Relaxed structures from a DFT study of CH3CCH2 adsorbed on Cu(111)

They can include metastable forms and reference structures, such as a clean host or a free molecule. Learned potentials proposed many of the starting structures, and made any amorphous part.

A slab (C3Cu64H5), relaxed in rev-vdW-DF2 with the first 32 atoms held:
72
Lattice="10.2041 0 0 -5.102 8.837 0 0 0 22.5" pbc="T T F"
Cu 1.276 0.736 6
Cu 3.826 0.736 6
Cu 6.378 0.736 6
Cu 8.929 0.736 6
Cu 0 2.946 6
Cu 2.551 2.946 6
Cu 5.102 2.946 6
Cu 7.653 2.946 6
Cu -1.276 5.155 6
Cu 1.275 5.155 6
Cu 3.826 5.155 6
Cu 6.378 5.155 6
Cu -2.551 7.364 6
Cu 0 7.364 6
Cu 2.551 7.364 6
Cu 5.102 7.364 6
Cu 0 0 8.083
Cu 2.551 0 8.083
Cu 5.102 0 8.083
Cu 7.653 0 8.083
Cu -1.276 2.209 8.083
Cu 1.275 2.209 8.083
Cu 3.826 2.209 8.083
Cu 6.378 2.209 8.083
Cu -2.551 4.418 8.083
Cu 0 4.418 8.083
Cu 2.551 4.418 8.083
Cu 5.102 4.418 8.083
Cu -3.827 6.628 8.083
Cu -1.276 6.628 8.083
Cu 1.276 6.628 8.083
Cu 3.826 6.628 8.083
Cu 2.514 1.48 10.132
Cu 5.072 1.486 10.148
Cu 7.627 1.487 10.148
Cu 3.798 3.705 10.131
Cu 6.351 3.702 10.137
Cu -2.58 5.908 10.138
Cu 5.064 5.917 10.137
Cu -3.868 8.123 10.143
Cu -1.308 8.113 10.137
Cu 1.248 8.118 10.148
Cu 3.794 8.119 10.142
Cu -0.037 1.521 10.192
Cu -1.291 3.691 10.159
Cu 1.234 3.707 10.18
Cu -0.013 5.897 10.174
Cu 2.492 5.897 10.187
Cu 2.568 2.919 12.128
Cu 1.239 0.748 12.209
Cu 3.796 0.744 12.207
Cu 6.34 0.754 12.218
Cu 8.883 0.752 12.212
Cu 7.593 2.95 12.179
Cu 5.079 2.962 12.199
Cu -1.352 5.197 12.166
Cu 3.806 5.184 12.185
Cu 6.325 5.177 12.19
Cu -2.598 7.394 12.196
Cu -0.042 7.408 12.192
Cu 2.514 7.397 12.211
Cu 5.061 7.389 12.212
Cu -0.041 2.957 12.374
Cu 1.242 5.199 12.367
C 0.32 4.056 13.998
H 2.484 3.754 14.168
H -1.652 5.032 14.311
C 1.586 4.307 14.477
C -0.819 4.554 14.865
H -1.273 3.686 15.372
H 1.738 4.947 15.359
H -0.471 5.266 15.635

A slab (C3Cu64H5), relaxed in rev-vdW-DF2 with the first 32 atoms held:
72
Lattice="10.2041 0 0 -5.102 8.837 0 0 0 22.5" pbc="T T F"
Cu 1.276 0.736 6
Cu 3.826 0.736 6
Cu 6.378 0.736 6
Cu 8.929 0.736 6
Cu 0 2.946 6
Cu 2.551 2.946 6
Cu 5.102 2.946 6
Cu 7.653 2.946 6
Cu -1.276 5.155 6
Cu 1.275 5.155 6
Cu 3.826 5.155 6
Cu 6.378 5.155 6
Cu -2.551 7.364 6
Cu 0 7.364 6
Cu 2.551 7.364 6
Cu 5.102 7.364 6
Cu 0 0 8.083
Cu 2.551 0 8.083
Cu 5.102 0 8.083
Cu 7.653 0 8.083
Cu -1.276 2.209 8.083
Cu 1.275 2.209 8.083
Cu 3.826 2.209 8.083
Cu 6.378 2.209 8.083
Cu -2.551 4.418 8.083
Cu 0 4.418 8.083
Cu 2.551 4.418 8.083
Cu 5.102 4.418 8.083
Cu -3.827 6.628 8.083
Cu -1.276 6.628 8.083
Cu 1.276 6.628 8.083
Cu 3.826 6.628 8.083
Cu -0.03 1.487 10.149
Cu 2.525 1.487 10.148
Cu 7.616 1.48 10.133
Cu -1.304 3.706 10.131
Cu 1.249 3.703 10.137
Cu -0.038 5.918 10.137
Cu 2.522 5.909 10.138
Cu -3.854 8.119 10.148
Cu -1.307 8.119 10.142
Cu 1.235 8.124 10.143
Cu 3.794 8.113 10.137
Cu 5.065 1.521 10.193
Cu 3.811 3.691 10.159
Cu 6.336 3.707 10.18
Cu -2.61 5.898 10.186
Cu 5.089 5.897 10.174
Cu 7.67 2.921 12.128
Cu 6.341 0.748 12.209
Cu 8.898 0.745 12.207
Cu 1.238 0.755 12.218
Cu 3.781 0.753 12.212
Cu -0.023 2.963 12.2
Cu 2.491 2.95 12.179
Cu -1.295 5.185 12.185
Cu 1.224 5.177 12.19
Cu 3.751 5.198 12.166
Cu -2.587 7.398 12.21
Cu -0.041 7.39 12.212
Cu 2.504 7.395 12.196
Cu 5.06 7.409 12.192
Cu 5.061 2.958 12.376
Cu 6.345 5.201 12.366
C 5.421 4.061 13.996
H 7.584 3.757 14.169
H 3.449 5.039 14.31
C 6.688 4.316 14.471
C 4.284 4.563 14.863
H 6.842 4.962 15.349
H 3.832 3.697 15.375
H 4.632 5.278 15.63

A slab (C3Cu64H5), relaxed in rev-vdW-DF2 with the first 32 atoms held:
72
Lattice="10.2041 0 0 -5.102 8.837 0 0 0 22.5" pbc="T T F"
Cu 1.276 0.736 6
Cu 3.826 0.736 6
Cu 6.378 0.736 6
Cu 8.929 0.736 6
Cu 0 2.946 6
Cu 2.551 2.946 6
Cu 5.102 2.946 6
Cu 7.653 2.946 6
Cu -1.276 5.155 6
Cu 1.275 5.155 6
Cu 3.826 5.155 6
Cu 6.378 5.155 6
Cu -2.551 7.364 6
Cu 0 7.364 6
Cu 2.551 7.364 6
Cu 5.102 7.364 6
Cu 0 0 8.083
Cu 2.551 0 8.083
Cu 5.102 0 8.083
Cu 7.653 0 8.083
Cu -1.276 2.209 8.083
Cu 1.275 2.209 8.083
Cu 3.826 2.209 8.083
Cu 6.378 2.209 8.083
Cu -2.551 4.418 8.083
Cu 0 4.418 8.083
Cu 2.551 4.418 8.083
Cu 5.102 4.418 8.083
Cu -3.827 6.628 8.083
Cu -1.276 6.628 8.083
Cu 1.276 6.628 8.083
Cu 3.826 6.628 8.083
Cu -0.022 1.491 10.135
Cu 2.52 1.49 10.145
Cu 5.065 1.486 10.143
Cu 7.623 1.487 10.139
Cu -1.303 3.694 10.135
Cu 3.793 3.696 10.145
Cu 6.342 3.699 10.147
Cu -2.588 5.918 10.131
Cu 5.067 5.91 10.138
Cu -3.851 8.123 10.143
Cu 3.792 8.117 10.138
Cu 1.241 3.733 10.19
Cu -0.02 5.913 10.182
Cu 2.501 5.9 10.172
Cu -1.277 8.098 10.188
Cu 1.231 8.114 10.155
Cu -1.38 5.152 12.129
Cu 1.239 0.758 12.21
Cu 3.787 0.76 12.211
Cu 6.335 0.787 12.177
Cu 8.895 0.768 12.19
Cu -0.049 2.948 12.185
Cu 2.517 2.962 12.209
Cu 5.058 2.966 12.215
Cu 7.602 2.959 12.203
Cu 3.805 5.167 12.192
Cu 6.323 5.176 12.207
Cu -2.601 7.386 12.209
Cu 2.546 7.41 12.161
Cu 5.072 7.387 12.196
Cu 1.243 5.17 12.379
Cu -0.032 7.384 12.373
C 0.711 6.539 14.033
H -0.636 4.825 14.203
H 2.621 7.618 14.326
C 0.243 5.371 14.57
C 1.707 7.31 14.874
H 1.242 8.248 15.219
H 0.658 4.978 15.511
H 2.031 6.73 15.757

A slab (C3Cu64H5), relaxed in rev-vdW-DF2 with the first 32 atoms held:
72
Lattice="10.2041 0 0 -5.102 8.837 0 0 0 22.5" pbc="T T F"
Cu 1.276 0.736 6
Cu 3.826 0.736 6
Cu 6.378 0.736 6
Cu 8.929 0.736 6
Cu 0 2.946 6
Cu 2.551 2.946 6
Cu 5.102 2.946 6
Cu 7.653 2.946 6
Cu -1.276 5.155 6
Cu 1.275 5.155 6
Cu 3.826 5.155 6
Cu 6.378 5.155 6
Cu -2.551 7.364 6
Cu 0 7.364 6
Cu 2.551 7.364 6
Cu 5.102 7.364 6
Cu 0 0 8.083
Cu 2.551 0 8.083
Cu 5.102 0 8.083
Cu 7.653 0 8.083
Cu -1.276 2.209 8.083
Cu 1.275 2.209 8.083
Cu 3.826 2.209 8.083
Cu 6.378 2.209 8.083
Cu -2.551 4.418 8.083
Cu 0 4.418 8.083
Cu 2.551 4.418 8.083
Cu 5.102 4.418 8.083
Cu -3.827 6.628 8.083
Cu -1.276 6.628 8.083
Cu 1.276 6.628 8.083
Cu 3.826 6.628 8.083
Cu -0.025 1.489 10.148
Cu 2.519 1.49 10.142
Cu 5.06 1.493 10.135
Cu 7.622 1.483 10.136
Cu -1.302 3.698 10.148
Cu 6.34 3.697 10.136
Cu -2.583 5.911 10.144
Cu -0.026 5.909 10.144
Cu -1.313 8.123 10.138
Cu 1.235 8.12 10.128
Cu 1.25 3.701 10.153
Cu 3.79 3.725 10.182
Cu 2.541 5.895 10.164
Cu 5.061 5.918 10.181
Cu -3.884 8.105 10.194
Cu 3.813 8.104 10.165
Cu 2.446 7.405 12.132
Cu 1.242 0.768 12.213
Cu 3.783 0.758 12.21
Cu 6.33 0.764 12.192
Cu 8.897 0.776 12.181
Cu 5.067 2.938 12.182
Cu -0.035 2.967 12.218
Cu 2.509 2.961 12.211
Cu 7.624 2.952 12.194
Cu -1.297 5.171 12.203
Cu 1.234 5.167 12.207
Cu 6.382 5.154 12.158
Cu -2.562 7.388 12.198
Cu -0.051 7.386 12.205
Cu 3.791 5.163 12.372
Cu 5.092 7.395 12.37
C 4.542 6.032 14.002
H 3.215 7.769 14.158
H 6.36 4.8 14.325
C 4.136 7.258 14.474
C 5.529 5.284 14.875
H 4.994 4.458 15.374
H 4.613 7.71 15.357
H 5.969 5.935 15.652
